Relaxed crystal structures

NiRhPtGe (Fmmm), relaxed in r2SCAN:
{"group": "Fmmm", "cell": {"a": 7.115, "b": 7.703, "c": 7.832}, "sites": [["Ni", "8i", 0, 0, 0.2092], ["Rh", "8g", 0.2993, 0, 0], ["Pt", "8f", 0.25, 0.25, 0.25], ["Ge", "8h", 0, 0.2333, 0]]}

MnNiRhGe (F-43m), relaxed in r2SCAN:
{"group": "F-43m", "cell": {"a": 5.931}, "sites": [["Ni", "4c", 0.25, 0.25, 0.25], ["Rh", "4d", 0.75, 0.75, 0.75], ["Mn", "4a", 0, 0, 0], ["Ge", "4b", 0.5, 0.5, 0.5]]}

Mn2Co3NiGe2 (P-4m2), relaxed in r2SCAN:
{"group": "P-4m2", "cell": {"a": 4.047, "c": 5.739}, "sites": [["Ni", "1a", 0, 0, 0], ["Co", "1b", 0.5, 0.5, 0], ["Co", "1c", 0.5, 0.5, 0.5], ["Co", "1d", 0, 0, 0.5], ["Mn", "2g", 0, 0.5, 0.2535], ["Ge", "2g", 0, 0.5, 0.7456]]}

Mn2Co3NiGe2 (Pn-3m), relaxed in r2SCAN:
{"group": "Pn-3m", "origin": 2, "cell": {"a": 5.728}, "sites": [["Ni", "2a", 0.25, 0.25, 0.25], ["Co", "6d", 0.25, 0.75, 0.75], ["Mn", "4b", 0, 0, 0], ["Ge", "4c", 0.5, 0.5, 0.5]]}

FeCoNiGe (F-43m), relaxed in r2SCAN:
{"group": "F-43m", "cell": {"a": 5.719}, "sites": [["Ni", "4c", 0.25, 0.25, 0.25], ["Co", "4d", 0.75, 0.75, 0.75], ["Fe", "4a", 0, 0, 0], ["Ge", "4b", 0.5, 0.5, 0.5]]}

Mn2Co3NiGe2 (I-42d), relaxed in r2SCAN:
{"group": "I-42d", "cell": {"a": 5.729, "c": 11.458}, "sites": [["Ni", "4a", 0, 0, 0], ["Co", "4b", 0, 0, 0.5], ["Co", "8c", 0, 0, 0.2472], ["Mn", "8d", 0.2555, 0.25, 0.125], ["Ge", "8d", 0.7442, 0.25, 0.125]]}

Mn2Co3NiGe2 (I-42d), relaxed in PBE:
{"group": "I-42d", "cell": {"a": 5.79, "c": 11.422}, "sites": [["Ni", "4a", 0, 0, 0], ["Co", "4b", 0, 0, 0.5], ["Co", "8c", 0, 0, 0.2479], ["Mn", "8d", 0.254, 0.25, 0.125], ["Ge", "8d", 0.7462, 0.25, 0.125]]}
